Relaxed structures: Cs5Cd2As3

In Cs5Cd2As3, every Cs atom was replaced by Na, K or Rb. Each began in the structure of Cs5Cd2As3, and the atoms and the lattice relaxed within its symmetry.

Cs5Cd2As3 (I4/mmm), unstable to distortion according to a learned potential, relaxed in PBEsol (VASP):
{"group": "I4/mmm", "cell": {"a": 5.217, "c": 25.511}, "sites": [["As", "2a", 0, 0, 0], ["As", "4e", 0, 0, 0.2994], ["Cd", "4d", 0, 0.5, 0.25], ["Cs", "2b", 0, 0, 0.5], ["Cs", "8g", 0, 0.5, 0.1057]]}

Cs5Cd2As3 (I4/mmm), unstable to distortion according to a learned potential, relaxed in LDA (SIESTA):
{"group": "I4/mmm", "cell": {"a": 5.128, "c": 25.026}, "sites": [["As", "2a", 0, 0, 0], ["As", "4e", 0, 0, 0.3002], ["Cd", "4d", 0, 0.5, 0.25], ["Cs", "2b", 0, 0, 0.5], ["Cs", "8g", 0, 0.5, 0.1051]]}

Na5Cd2As3 (I4/mmm), relaxed in PBEsol (VASP):
{"group": "I4/mmm", "cell": {"a": 4.656, "c": 21.5}, "sites": [["As", "2a", 0, 0, 0], ["As", "4e", 0, 0, 0.3213], ["Cd", "4d", 0, 0.5, 0.25], ["Na", "2b", 0, 0, 0.5], ["Na", "8g", 0, 0.5, 0.0937]]}

Na5Cd2As3 (I4/mmm), relaxed in LDA (SIESTA):
{"group": "I4/mmm", "cell": {"a": 4.588, "c": 21.142}, "sites": [["As", "2a", 0, 0, 0], ["As", "4e", 0, 0, 0.3228], ["Cd", "4d", 0, 0.5, 0.25], ["Na", "2b", 0, 0, 0.5], ["Na", "8g", 0, 0.5, 0.0932]]}

K5Cd2As3 (I4/mmm), relaxed in PBEsol (VASP):
{"group": "I4/mmm", "cell": {"a": 4.977, "c": 23.844}, "sites": [["As", "2a", 0, 0, 0], ["As", "4e", 0, 0, 0.308], ["Cd", "4d", 0, 0.5, 0.25], ["K", "2b", 0, 0, 0.5], ["K", "8g", 0, 0.5, 0.1017]]}

K5Cd2As3 (I4/mmm), relaxed in LDA (SIESTA):
{"group": "I4/mmm", "cell": {"a": 4.885, "c": 23.377}, "sites": [["As", "2a", 0, 0, 0], ["As", "4e", 0, 0, 0.3097], ["Cd", "4d", 0, 0.5, 0.25], ["K", "2b", 0, 0, 0.5], ["K", "8g", 0, 0.5, 0.1007]]}

Rb5Cd2As3 (I4/mmm), relaxed in PBEsol (VASP):
{"group": "I4/mmm", "cell": {"a": 5.105, "c": 24.728}, "sites": [["As", "2a", 0, 0, 0], ["As", "4e", 0, 0, 0.3033], ["Cd", "4d", 0, 0.5, 0.25], ["Rb", "2b", 0, 0, 0.5], ["Rb", "8g", 0, 0.5, 0.104]]}

Rb5Cd2As3 (I4/mmm), relaxed in LDA (SIESTA):
{"group": "I4/mmm", "cell": {"a": 5.023, "c": 24.279}, "sites": [["As", "2a", 0, 0, 0], ["As", "4e", 0, 0, 0.3045], ["Cd", "4d", 0, 0.5, 0.25], ["Rb", "2b", 0, 0, 0.5], ["Rb", "8g", 0, 0.5, 0.1032]]}

Rb5Cd2As3 (I4/mmm), held on the lattice of Cs5Cd2As3, relaxed in r2SCAN (VASP):
{"group": "I4/mmm", "cell": {"a": 5.308, "c": 25.88}, "sites": [["As", "2a", 0, 0, 0], ["As", "4e", 0, 0, 0.3008], ["Cd", "4d", 0, 0.5, 0.25], ["Rb", "2b", 0, 0, 0.5], ["Rb", "8g", 0, 0.5, 0.1053]]}

Rb5Cd2As3 (I4/mmm), held on the lattice of Cs5Cd2As3, relaxed in PBEsol (VASP):
{"group": "I4/mmm", "cell": {"a": 5.217, "c": 25.51}, "sites": [["As", "2a", 0, 0, 0], ["As", "4e", 0, 0, 0.3012], ["Cd", "4d", 0, 0.5, 0.25], ["Rb", "2b", 0, 0, 0.5], ["Rb", "8g", 0, 0.5, 0.1057]]}

Rb5Cd2As3 (I4/mmm), held on the lattice of Cs5Cd2As3, relaxed in LDA (SIESTA):
{"group": "I4/mmm", "cell": {"a": 5.128, "c": 25.024}, "sites": [["As", "2a", 0, 0, 0], ["As", "4e", 0, 0, 0.3026], ["Cd", "4d", 0, 0.5, 0.25], ["Rb", "2b", 0, 0, 0.5], ["Rb", "8g", 0, 0.5, 0.1048]]}
